Relaxed structures: amorphous Ni40Fe29B16Zr15

A learned potential made each cell by melting and quenching, and DFT then relaxed it at 0 K.

A cell of the glass, with its volume free (16 B, 29 Fe, 40 Ni and 15 Zr atoms), relaxed in r2SCAN:
100
Lattice="10.5993 0 0 0 10.5993 0 0 0 10.5993" pbc="T T T"
Ni 10.156 9.44 0.285
Ni 3.23 10.123 0.332
Ni 7.436 2.374 0.433
Ni 6.318 0.197 0.49
Zr 5.357 8.402 0.685
Ni 4.525 1.729 0.834
Ni 3.116 3.601 0.806
Fe 5.613 3.929 0.786
Ni 1.505 5.404 0.807
Zr 9.907 6.446 0.765
Fe 7.854 4.785 0.878
B 6.17 5.997 1.047
Fe 10.255 1.055 1.539
Ni 0.852 3.18 1.584
Ni 7.587 7.275 1.718
B 4.696 0.049 1.831
Zr 3.816 5.919 1.82
Ni 1.353 9.722 1.752
Fe 8.267 10.124 1.941
Ni 1.628 7.447 2.128
Fe 9.987 8.382 2.404
Fe 9.192 3.55 2.465
Ni 3.616 9.069 2.513
Zr 2.431 1.244 2.557
Zr 6.583 1.832 2.738
Fe 4.3 3.34 2.813
Ni 6.002 9.699 2.977
B 8.975 1.476 3.111
Zr 6.739 5.039 3.36
Ni 9.238 5.948 3.435
Ni 5.458 7.34 3.449
Zr 1.153 4.97 3.506
Fe 8.111 8.132 3.786
Ni 0.332 2.346 3.908
Fe 2.941 7.386 4.08
Zr 10.346 10.333 4.1
Fe 4.424 0.837 4.249
Ni 3.971 5.146 4.296
Ni 2.209 9.819 4.332
Fe 7.769 10.532 4.283
Ni 0.552 7.715 4.432
Ni 2.829 3.001 4.616
B 6.445 8.629 4.859
Ni 4.539 9.16 4.887
Ni 5.418 3.151 4.959
Zr 8.614 2.828 5.168
Ni 7.015 6.62 5.503
B 5.63 5.127 5.619
B 0.077 1.578 5.84
Ni 4.515 6.825 5.79
Fe 6.372 1.001 5.875
Fe 2.112 1.18 5.89
Ni 2.08 5.974 5.903
B 4.171 1.972 6.032
Ni 0.771 3.558 6.095
Zr 10.119 6.049 6.079
Zr 8.536 8.749 6.377
Ni 8.819 0.646 6.512
Ni 0.421 10.123 6.538
Zr 2.47 8.625 6.571
Ni 6.922 4.062 6.661
Fe 4.323 0.068 6.918
Zr 3.719 4.29 6.931
Fe 5.649 8.513 6.915
B 1.362 4.914 7.519
B 3.391 1.906 7.647
Fe 8.13 5.926 7.624
B 0.146 8.399 7.59
Fe 5.575 2.292 7.665
Ni 9.296 3.911 7.682
Fe 5.863 6.02 7.692
Fe 10.489 1.645 7.898
Fe 7.886 2.071 8.16
Ni 1.304 6.904 8.196
Fe 3.716 6.943 8.17
B 7.27 7.772 8.257
Fe 2.06 0.4 8.373
Ni 1.758 3.042 8.377
Ni 9.746 9.919 8.521
Zr 6.702 10.278 8.513
Fe 9.431 7.407 8.8
B 5.631 7.761 8.9
Ni 4.048 9.113 8.895
Ni 6.914 4.091 9.161
Fe 0.183 5.13 9.159
Fe 4.279 0.842 9.265
Ni 2.605 5.137 9.294
Ni 4.245 3.266 9.364
B 8.7 5.214 9.488
Fe 1.358 9.011 9.467
B 5.984 2.09 9.756
B 0.143 0.529 9.855
Fe 4.854 5.749 9.904
Ni 7.175 6.542 9.909
Ni 8.669 0.574 10.187
Zr 9.736 2.997 10.213
B 1.479 3.732 10.276
Fe 8.062 8.741 10.339
Fe 1.849 1.548 10.44
Ni 2.793 7.434 10.454

A cell of the glass, with its volume free (16 B, 29 Fe, 40 Ni and 15 Zr atoms), relaxed in r2SCAN:
100
Lattice="10.6072 0 0 0 10.6072 0 0 0 10.6072" pbc="T T T"
B 7.48 9.036 0.003
Ni 5.759 10.109 0.125
Ni 7.382 3.742 0.372
Zr 9.885 4.965 0.371
Fe 0.135 2.444 0.514
B 1.488 6.378 0.524
B 8.6 2.215 0.626
Zr 0.635 8.739 0.552
Zr 3.932 0.96 0.725
Fe 8.283 7.337 0.932
Ni 4.915 3.459 0.973
Ni 5.6 7.949 0.964
Ni 3.463 8.961 1.085
Ni 6.378 5.693 1.184
Ni 1.392 0.52 1.359
Fe 6.778 1.454 1.423
Fe 2.627 3.15 1.542
Zr 3.839 6.152 1.66
Ni 1.5 5.112 2.044
Ni 7.4 9.495 1.951
Zr 9.465 0.457 2.131
Ni 10.324 6.88 2.229
Ni 8.805 3.036 2.489
Ni 1.965 7.609 2.565
Ni 6.433 3.51 2.719
Fe 5.265 9.908 2.705
Ni 0.691 2.729 2.83
Fe 8.069 5.603 2.849
Ni 4.831 1.702 2.938
B 5.877 5.359 3.095
Ni 6.283 7.304 3.149
Ni 0.351 9.193 3.1
Fe 2.814 10.273 3.136
Ni 4.197 4.157 3.378
Fe 8.698 8.117 3.422
B 2.173 4.017 3.788
Fe 4.011 8.102 3.856
Fe 0.819 0.757 4.015
Zr 10.395 4.864 3.98
Ni 2.896 2.105 4.12
Zr 7.099 1.188 4.172
Ni 2.474 6.062 4.247
Fe 7.657 3.944 4.601
Ni 9.365 10.185 4.732
Ni 0.078 7.418 4.815
Fe 9.54 2.041 4.979
Fe 1.957 8.979 5.003
Fe 4.417 10.601 5.022
Ni 5.297 2.758 5.127
B 2.454 0.442 5.21
Zr 6.533 8.872 5.246
Fe 8.23 6.449 5.307
Ni 1.05 2.933 5.376
Zr 5.138 5.769 5.412
Ni 3.151 4.181 5.574
B 8.98 8.475 5.655
B 10.59 9.186 6.064
B 10.195 5.959 6.179
Fe 4.047 8.156 6.24
Ni 9.442 4.147 6.258
Fe 0.754 0.472 6.354
B 7.401 4.687 6.502
Ni 5.97 0.83 6.737
Fe 7.638 2.566 6.659
Zr 1.982 6.616 6.818
Zr 3.395 2.095 6.928
Fe 2.887 9.97 7.075
Fe 10.001 7.601 7.239
B 5.023 9.699 7.217
Zr 8.818 0.161 7.339
Ni 5.558 3.798 7.336
B 8.68 5.811 7.267
Ni 7.772 8.041 7.329
B 5.67 7.993 7.524
Ni 6.51 6.109 7.557
B 4.353 6.755 7.796
Ni 3.258 4.825 7.918
Zr 0.392 2.807 7.967
Ni 10.566 5.238 8.083
Fe 0.768 9.219 8.096
B 1.55 0.602 8.276
Fe 7.88 4.295 8.543
Fe 6.628 9.757 8.567
Ni 4.37 0.387 8.713
Ni 8.823 6.558 9.11
Zr 6.341 1.982 9.241
Fe 4.338 8.567 9.224
Ni 8.927 2.381 9.297
Ni 3.927 2.908 9.337
Ni 0.565 7.024 9.401
Fe 9.124 8.871 9.352
Fe 6.64 7.528 9.52
Zr 5.132 5.127 9.58
Ni 10.586 0.393 9.663
Ni 2.918 6.773 9.655
Ni 2.369 10.04 9.721
Fe 1.99 1.876 9.83
Fe 1.991 4.454 10.087
B 7.545 5.594 10.182
Fe 8.188 0.274 10.357

A cell of the glass, with its volume free (16 B, 29 Fe, 40 Ni and 15 Zr atoms), relaxed in r2SCAN:
100
Lattice="10.5924 0 0 0 10.5924 0 0 0 10.5924" pbc="T T T"
Zr 2.759 2.063 0.048
Ni 8.013 8.301 0.099
Fe 2.054 6.336 0.388
Zr 0.376 4.162 0.566
Fe 9.09 6.209 0.558
B 6.917 6.448 0.638
Ni 3.605 8.062 0.843
Ni 0.21 8.228 0.821
Zr 9.418 10.478 0.869
Ni 4.935 5.88 0.981
Ni 8.374 3.942 1.113
B 4.964 9.525 1.342
Ni 0.431 1.751 1.409
Ni 3.477 4.075 1.49
Ni 7.34 1.662 1.598
B 0.391 6.484 1.774
Ni 6.101 7.801 1.837
Fe 4.836 1.08 1.939
Fe 5.939 3.693 1.941
Zr 2.328 10.174 1.881
B 3.277 6.459 2.085
Ni 6.95 9.892 2.074
Fe 7.265 5.616 2.475
Ni 2.28 2.458 2.784
B 0.388 3.253 2.814
Ni 9.859 5.126 2.75
Fe 1.74 5.198 2.796
Ni 1.693 7.717 2.794
Zr 8.878 7.898 2.794
Ni 0.184 9.734 3.017
B 5.105 9.845 3.082
Fe 4.192 7.995 3.295
Ni 8.688 0.27 3.382
Fe 4.437 5.367 3.407
Zr 8.535 2.973 3.518
Fe 4.571 2.796 3.752
Ni 0.159 1.595 3.863
Fe 6.269 0.807 3.998
Fe 3.591 0.386 4.143
B 2.88 4.084 4.119
Fe 6.484 7.301 4.202
B 2.584 9.065 4.294
Ni 0.039 6.702 4.479
Fe 0.732 4.061 4.624
Fe 6.396 4.637 4.559
Ni 8.52 5.479 4.633
B 1.015 8.493 4.778
Ni 7.317 9.415 4.854
Ni 9.754 9.19 5.122
Ni 1.26 10.572 5.147
Fe 2.454 2.31 5.197
Zr 2.475 6.439 5.227
Fe 4.798 9.214 5.304
Ni 6.429 2.552 5.501
Ni 4.96 6.452 5.555
Ni 4.255 4.097 5.794
Fe 8.487 7.35 5.829
Zr 8.827 0.981 5.868
Fe 4.555 1.406 6.115
Fe 0.35 2.436 6.341
Ni 8.429 3.639 6.259
Fe 2.491 9.007 6.467
Ni 6.358 8.167 6.81
Ni 6.471 0.163 6.886
Zr 10.21 5.27 6.864
Fe 0.25 7.876 6.918
Fe 2.162 3.968 7.105
B 3.846 5.489 7.233
Fe 8.39 9.261 7.249
Fe 0.169 10.15 7.348
Zr 6.561 5.552 7.356
Ni 4.089 7.521 7.418
Zr 2.313 1.031 7.633
B 9.425 2.832 7.848
Fe 4.486 9.728 7.817
Ni 2.078 6.342 7.928
Zr 6.984 2.542 8.115
B 10.407 1.408 8.155
Fe 4.419 3.532 8.174
Fe 8.641 7.22 8.33
Ni 8.657 0.561 8.502
Ni 4.729 1.272 8.529
Ni 0.625 3.109 8.764
B 0.944 5.064 8.908
Ni 4.317 5.813 9.15
Fe 8.886 4.62 9.158
Zr 2.005 8.728 9.251
Ni 9.876 9.044 9.252
Ni 0.121 6.731 9.401
Ni 2.572 4.324 9.62
Zr 5.565 7.884 9.649
B 7.552 6.263 9.656
Ni 0.7 0.59 9.755
Zr 6.617 0.093 10.097
Ni 9.237 2.258 10.072
Ni 6.475 4.624 10.092
Fe 4.064 10.292 10.193
B 4.477 4.214 10.36
Ni 5.431 2.431 10.52
B 7.383 2.782 10.533

A cell of the glass, with its volume free (16 B, 29 Fe, 40 Ni and 15 Zr atoms), relaxed in r2SCAN:
100
Lattice="10.5717 0 0 0 10.5717 0 0 0 10.5717" pbc="T T T"
Zr 8.268 1.648 0.122
Ni 9.256 9.888 0.088
Ni 8.32 4.258 0.249
Fe 2.752 0.581 0.261
Ni 10.357 7.849 0.692
Ni 8.124 6.606 0.758
Fe 10.536 3.295 1.039
Ni 6.037 2.766 1.094
Fe 6.411 8.387 1.147
B 3.867 2.405 1.199
B 6.584 4.739 1.208
Ni 4.044 6.532 1.221
B 8.532 8.429 1.355
Fe 5.108 0.321 1.512
Zr 2.143 4.781 1.499
Ni 0.899 10.09 1.56
Ni 7.668 10.229 1.974
Ni 1.836 2.044 2.061
Fe 8.466 3.286 2.305
Ni 4.725 4.281 2.338
Ni 6.08 6.369 2.348
Zr 1.936 7.873 2.412
Zr 9.612 5.773 2.591
Fe 2.977 10.436 2.578
Zr 9.949 1.045 2.851
Ni 4.763 8.671 2.876
Ni 9.687 8.852 2.885
Ni 4.053 2.037 3.177
Zr 6.649 1.681 3.488
Ni 0.362 3.53 3.459
Fe 7.022 4.597 3.551
Ni 1.464 5.796 3.706
Fe 4.014 6.131 3.681
B 4.696 0.141 3.759
Zr 7.447 7.998 3.933
Ni 1.029 9.657 4.058
Fe 2.694 3.891 4.22
Ni 8.241 10.423 4.363
Fe 8.85 3.341 4.746
Fe 4.901 3.771 4.745
Zr 1.88 1.403 4.788
Fe 10.522 7.277 4.831
Ni 3.406 9.663 4.827
B 10.379 4.927 4.868
B 9.756 9.265 4.986
Ni 8.576 5.827 5.118
Ni 2.304 7.594 5.244
Ni 4.911 7.794 5.197
Ni 6.006 9.949 5.202
B 6.813 3.441 5.346
Fe 6.312 5.662 5.576
Fe 10.045 0.831 5.77
Ni 1.479 5.319 5.937
Ni 7.455 1.582 5.97
Zr 4.619 1.256 6.231
Fe 0.208 3.245 6.325
Fe 0.709 9.267 6.414
Zr 3.864 5.888 6.495
Fe 2.979 3.373 6.593
Ni 6.876 7.902 6.566
B 4.322 9.256 6.581
B 2.659 10.128 6.631
Fe 8.328 9.982 6.728
B 0.934 7.063 6.842
Fe 9.338 7.815 6.77
Ni 5.639 3.519 7.044
Fe 7.996 4.035 7.009
Fe 9.974 5.487 7.033
B 7.935 6.252 7.056
Fe 6.102 10.068 7.803
Ni 9.353 1.712 7.888
Zr 1.583 1.485 8.045
Fe 6.136 5.849 8.023
Ni 2.46 7.805 8.006
Ni 4.939 7.958 7.964
B 1.758 9.66 8.067
Ni 7.03 1.738 8.292
B 4.46 4.369 8.416
Fe 10.138 9.965 8.426
Fe 3.714 10.119 8.368
B 3.234 3.21 8.624
Zr 1.709 5.074 8.611
B 8.103 0.052 8.733
Ni 0.135 7.414 8.763
B 8.329 3.328 8.868
Ni 8.516 5.589 8.91
Zr 7.801 8.117 9.142
Ni 10.257 3.452 9.281
Fe 3.977 6.267 9.336
Ni 6.458 3.903 9.379
Zr 4.818 1.645 9.486
Ni 1.389 9.364 9.944
Ni 6.649 10.302 10.227
Fe 2.189 2.827 10.335
Ni 0.348 1.162 10.436
Ni 6.044 6.195 10.419
Ni 1.947 7.027 10.441
Fe 4.261 4.196 10.47
Fe 10.364 5.645 10.459
Zr 4.13 8.772 10.459
